Relaxed crystal structures

TiVS2 (P-3m1), relaxed in PBE:
{"group": "P-3m1", "cell": {"a": 3.242, "c": 6.257}, "sites": [["V", "1a", 0, 0, 0], ["Ti", "1b", 0, 0, 0.5], ["S", "2d", "1/3", "2/3", 0.2437]]}

FeTiS2 (P21/m), relaxed in PBE:
{"group": "P2_1/m", "cell": {"a": 5.872, "b": 3.342, "c": 5.908, "beta": 90.18}, "sites": [["Fe", "2e", 0.2057, 0.25, 0.0074], ["Ti", "2e", 0.2742, 0.25, 0.5056], ["S", "2e", 0.5811, 0.25, 0.2273], ["S", "2e", 0.9194, 0.25, 0.7395]]}

FeTiS2 (P-3m1), no spin, relaxed in PBE:
{"group": "P-3m1", "cell": {"a": 3.351, "c": 5.587}, "sites": [["Fe", "1a", 0, 0, 0], ["Ti", "1b", 0, 0, 0.5], ["S", "2d", "1/3", "2/3", 0.2193]]}

Ti2BS (P-3m1), relaxed in PBE:
{"group": "P-3m1", "cell": {"a": 3.284, "c": 5.816}, "sites": [["B", "1a", 0, 0, 0], ["S", "1b", 0, 0, 0.5], ["Ti", "2d", "1/3", "2/3", 0.2051]]}

Ti2BS (P63/mmc), no spin, relaxed in PBE:
{"group": "P6_3/mmc", "cell": {"a": 3.287, "c": 11.383}, "sites": [["B", "2a", 0, 0, 0], ["S", "2d", "1/3", "2/3", 0.75], ["Ti", "4f", "1/3", "2/3", 0.1053]]}

Be3B (P-3m1), relaxed in PBE:
{"group": "P-3m1", "cell": {"a": 2.264, "c": 6.746}, "sites": [["B", "1a", 0, 0, 0], ["Be", "1b", 0, 0, 0.5], ["Be", "2d", "1/3", "2/3", 0.2313]]}

Be (P63/mmc), no spin, relaxed in PBE:
{"group": "P6_3/mmc", "cell": {"a": 2.253, "c": 7.187}, "sites": [["Be", "2a", 0, 0, 0], ["Be", "2c", "1/3", "2/3", 0.25]]}

MnBe3 (Cmmm), relaxed in PBE:
{"group": "Cmmm", "cell": {"a": 2.74, "b": 3.639, "c": 7.164}, "sites": [["Mn", "2a", 0, 0, 0], ["Be", "2d", 0, 0, 0.5], ["Be", "4l", 0, 0.5, 0.2549]]}

MnBe3 (Cmmm), no spin, relaxed in PBE:
{"group": "Cmmm", "cell": {"a": 2.733, "b": 3.634, "c": 7.169}, "sites": [["Mn", "2a", 0, 0, 0], ["Be", "2d", 0, 0, 0.5], ["Be", "4l", 0, 0.5, 0.255]]}

Mn3Fe (P-3m1), relaxed in PBE:
{"group": "P-3m1", "cell": {"a": 2.51, "c": 8.129}, "sites": [["Fe", "1a", 0, 0, 0], ["Mn", "1b", 0, 0, 0.5], ["Mn", "2d", "1/3", "2/3", 0.2478]]}

CrMnFe2 (P-3m1), no spin, relaxed in PBE:
{"group": "P-3m1", "cell": {"a": 2.484, "c": 8.012}, "sites": [["Cr", "1a", 0, 0, 0], ["Mn", "1b", 0, 0, 0.5], ["Fe", "2d", "1/3", "2/3", 0.2534]]}

CrTiS2 (P-3m1), relaxed in PBE:
{"group": "P-3m1", "cell": {"a": 3.353, "c": 6.089}, "sites": [["Cr", "1a", 0, 0, 0], ["Ti", "1b", 0, 0, 0.5], ["S", "2d", "1/3", "2/3", 0.2458]]}

TiNbS2 (P-3m1), relaxed in PBE:
{"group": "P-3m1", "cell": {"a": 3.272, "c": 6.565}, "sites": [["Nb", "1a", 0, 0, 0], ["Ti", "1b", 0, 0, 0.5], ["S", "2d", "1/3", "2/3", 0.2579]]}

NbVS2 (P-3m1), relaxed in PBE:
{"group": "P-3m1", "cell": {"a": 3.253, "c": 6.384}, "sites": [["Nb", "1a", 0, 0, 0], ["V", "1b", 0, 0, 0.5], ["S", "2d", "1/3", "2/3", 0.2645]]}

TiMoS2 (P-3m1), relaxed in PBE:
{"group": "P-3m1", "cell": {"a": 3.24, "c": 6.436}, "sites": [["Mo", "1a", 0, 0, 0], ["Ti", "1b", 0, 0, 0.5], ["S", "2d", "1/3", "2/3", 0.2544]]}
